Relaxed structures from a DFT study of the gas-phase reaction RuCp2 + SiF(OSiH3)3 → RuCpF + Si(OSiH3)3(cyclo[CHCHCHCHCH]); second reactant: a molecular model of a fluoride, surface modeled: silica

They can include metastable forms and fragments. Learned potentials proposed many of the starting structures.

A free molecule (5 C, 1 F, 5 H and 1 Ru atoms, singlet), relaxed in ωB97X-D3(BJ):
12
pbc="F F F"
Ru -0.054 -0.038 1.276
C 0.972 0.726 -0.376
H 1.882 1.321 -0.305
C 0.901 -0.708 -0.44
H 1.746 -1.396 -0.435
C -0.489 -1.07 -0.489
H -0.887 -2.084 -0.518
C -1.263 0.136 -0.478
H -2.351 0.196 -0.473
C -0.367 1.238 -0.407
H -0.65 2.288 -0.339
F 0.559 -0.609 2.986

The products' complex (10 C, 1 F, 19 H, 3 O, 1 Ru and 4 Si atoms, singlet), relaxed in ωB97X-D3(BJ):
38
pbc="F F F"
Ru -1.195 1.168 0.008
C -1.183 2.14 -1.947
H -0.77 1.645 -2.825
C -2.522 2.069 -1.502
H -3.331 1.522 -1.986
C -2.607 2.789 -0.262
H -3.509 2.926 0.335
C -1.321 3.37 0.014
H -1.062 3.979 0.879
C -0.437 2.949 -1.004
H 0.63 3.157 -1.053
C -2.619 -0.068 1.045
H -3.676 0.029 0.796
C -1.897 0.741 1.996
H -2.316 1.553 2.591
C -0.549 0.332 1.954
H 0.236 0.784 2.562
C -0.457 -1.058 1.342
H -0.621 -1.827 2.121
C -1.688 -0.945 0.453
H -1.95 -1.668 -0.321
F 0.578 0.279 -0.584
Si 1.169 -1.541 0.517
O 1.529 -2.917 1.374
Si 2.486 -4.187 1
H 2.935 -4.824 2.266
H 1.741 -5.201 0.206
H 3.683 -3.764 0.225
O 1.09 -2.155 -1.005
Si 0.769 -1.537 -2.489
H 0.919 -2.674 -3.438
H 1.713 -0.473 -2.91
H -0.631 -1.05 -2.612
O 2.463 -0.597 0.859
Si 2.948 0.905 0.424
H 3.123 1.073 -1.04
H 4.278 1.105 1.064
H 2.051 1.97 0.948

An intermediate (10 C, 1 F, 19 H, 3 O, 1 Ru and 4 Si atoms, singlet), relaxed in ωB97X-D3(BJ):
38
pbc="F F F"
Ru -1.785 -0.726 -0.806
C -3.623 -1.601 -1.529
H -4.009 -2.574 -1.224
C -3.944 -0.34 -0.918
H -4.573 -0.192 -0.041
C -3.245 0.667 -1.623
H -3.222 1.727 -1.374
C -2.519 0.038 -2.708
H -1.86 0.548 -3.409
C -2.777 -1.351 -2.664
H -2.367 -2.102 -3.338
C -1.022 -0.813 1.283
H -1.35 -0.123 2.061
C 0.394 -0.853 0.732
H 1.075 -1.329 1.462
C 0.125 -1.802 -0.425
H 0.848 -2.017 -1.214
C -0.982 -2.619 -0.135
H -1.279 -3.528 -0.66
C -1.708 -1.994 0.944
H -2.645 -2.351 1.373
F -0.432 0.877 -0.84
Si 1.086 0.844 0.203
O 1.935 0.929 -1.214
Si 3.563 1.009 -1.394
H 4.248 -0.204 -0.869
H 3.819 1.067 -2.86
H 4.157 2.22 -0.774
O 0.482 2.209 0.92
Si 1.275 3.228 1.931
H 1.605 2.588 3.234
H 0.349 4.359 2.211
H 2.518 3.775 1.33
O 2.517 0.809 1.183
Si 3.174 0.088 2.472
H 3.781 -1.224 2.1
H 2.158 -0.189 3.53
H 4.235 0.952 3.052
